Relaxed structures from a DFT study of Ag on Pt's site in free-standing monolayer 1T-PtSe2

They can include metastable forms and reference structures, such as a clean host or a free molecule. Learned potentials proposed many of the starting structures, and made any amorphous part.

A slab (AgPt24Se50, charge -1, net moment 2 μB), relaxed in rev-vdW-DF2:
75
Lattice="18.5935 0 0 -9.2967 16.1024 0 0 0 19" pbc="T T F"
Se 1.974 1.14 8.121
Se 16.62 1.14 8.12
Se 9.297 13.823 8.119
Se 5.589 1.081 8.169
Se 9.296 1.082 8.165
Se 13.005 1.081 8.167
Se 0.001 4.299 8.18
Se 3.731 4.3 8.169
Se 7.441 4.296 8.174
Se 11.152 4.296 8.173
Se 14.863 4.3 8.167
Se -1.863 7.515 8.173
Se 1.863 7.515 8.173
Se 5.586 7.509 8.165
Se 9.297 7.509 8.173
Se 13.008 7.51 8.165
Se -3.72 10.732 8.173
Se 0 10.735 8.167
Se 3.72 10.731 8.172
Se 7.438 10.721 8.166
Se 11.156 10.722 8.168
Se -5.574 13.953 8.18
Se -1.858 13.959 8.174
Se 1.857 13.959 8.172
Se 5.574 13.953 8.177
Ag 0 0 9.502
Pt 3.738 0 9.501
Pt 7.443 0 9.499
Pt 11.15 0 9.498
Pt 14.856 0 9.498
Pt -1.869 3.238 9.5
Pt 1.869 3.237 9.501
Pt 5.581 3.222 9.5
Pt 9.297 3.221 9.501
Pt 13.012 3.222 9.498
Pt -3.722 6.446 9.499
Pt 0 6.445 9.5
Pt 3.722 6.446 9.499
Pt 7.438 6.44 9.501
Pt 11.155 6.44 9.5
Pt -5.575 9.656 9.499
Pt -1.858 9.662 9.497
Pt 1.858 9.662 9.497
Pt 5.575 9.656 9.498
Pt 9.297 9.657 9.498
Pt -7.428 12.865 9.499
Pt -3.715 12.88 9.5
Pt 0 12.881 9.497
Pt 3.715 12.88 9.498
Pt 7.428 12.865 9.498
Se 3.723 2.15 10.821
Se 7.44 2.144 10.825
Se 11.154 2.144 10.824
Se 14.871 2.149 10.819
Se -1.859 5.381 10.83
Se 1.859 5.382 10.831
Se 5.577 5.371 10.825
Se 9.297 5.367 10.831
Se 13.017 5.371 10.824
Se -3.711 8.593 10.832
Se 0 8.593 10.824
Se 3.711 8.593 10.832
Se 7.433 8.588 10.824
Se 11.16 8.588 10.824
Se -5.566 11.802 10.831
Se -1.855 11.806 10.825
Se 1.856 11.807 10.824
Se 5.566 11.802 10.829
Se 9.296 11.803 10.819
Se -3.707 15.021 10.832
Se 0 15.02 10.833
Se 3.707 15.022 10.829
Se 0 2.281 10.881
Se -7.322 14.962 10.881
Se 7.321 14.961 10.879

A slab (AgPt24Se50, charge -2, net moment 1 μB), relaxed in rev-vdW-DF2:
75
Lattice="18.5935 0 0 -9.2967 16.1024 0 0 0 19" pbc="T T F"
Se 16.465 1.229 7.99
Se 12.996 1.084 8.15
Se 14.856 4.306 8.15
Se 1.973 1.103 8.157
Se 5.585 1.083 8.175
Se 9.297 1.094 8.153
Se 0.002 4.292 8.169
Se 3.73 4.288 8.175
Se 7.433 4.297 8.182
Se 11.141 4.303 8.167
Se -1.869 7.516 8.172
Se 1.868 7.512 8.17
Se 5.589 7.508 8.166
Se 9.292 7.516 8.182
Se 12.998 7.504 8.153
Se -3.721 10.731 8.188
Se 0.002 10.734 8.164
Se 3.725 10.729 8.169
Se 7.448 10.729 8.175
Se 11.151 10.724 8.175
Se 9.328 13.841 8.157
Se -5.57 13.951 8.21
Se -1.857 13.959 8.188
Se 1.853 13.962 8.172
Se 5.581 13.954 8.169
Ag -0.002 0.001 9.499
Pt 11.141 0.002 9.494
Pt 14.848 0.01 9.471
Pt 1.863 3.227 9.5
Pt 5.578 3.219 9.511
Pt 9.293 3.224 9.501
Pt 13.007 3.225 9.48
Pt 16.712 3.239 9.471
Pt -0.001 6.44 9.49
Pt 3.721 6.445 9.501
Pt 7.435 6.442 9.508
Pt 11.151 6.443 9.501
Pt 14.866 6.453 9.495
Pt -5.569 9.65 9.507
Pt -1.855 9.66 9.501
Pt 1.861 9.66 9.494
Pt 5.576 9.657 9.5
Pt 9.298 9.662 9.511
Pt -7.416 12.863 9.53
Pt -3.711 12.877 9.521
Pt 0.004 12.879 9.5
Pt 3.719 12.883 9.49
Pt 7.434 12.875 9.5
Pt -5.551 16.093 9.53
Pt -1.845 16.101 9.507
Se 3.716 2.148 10.831
Se 7.443 2.14 10.829
Se 11.154 2.143 10.813
Se 14.867 2.152 10.79
Se -0.031 2.261 10.843
Se -1.854 5.378 10.826
Se 1.849 5.373 10.826
Se 5.572 5.373 10.832
Se 9.294 5.369 10.837
Se 13.018 5.371 10.813
Se -3.701 8.599 10.849
Se 0.005 8.586 10.819
Se 3.708 8.594 10.835
Se 7.429 8.591 10.832
Se 11.165 8.586 10.829
Se -1.845 11.8 10.835
Se 1.864 11.806 10.819
Se 5.567 11.814 10.825
Se 9.295 11.81 10.831
Se 0 15.008 10.848
Se 3.712 15.019 10.826
Se 7.324 14.999 10.843
Se -5.56 11.797 10.851
Se -3.7 15.019 10.851
Se -7.169 14.874 11.01
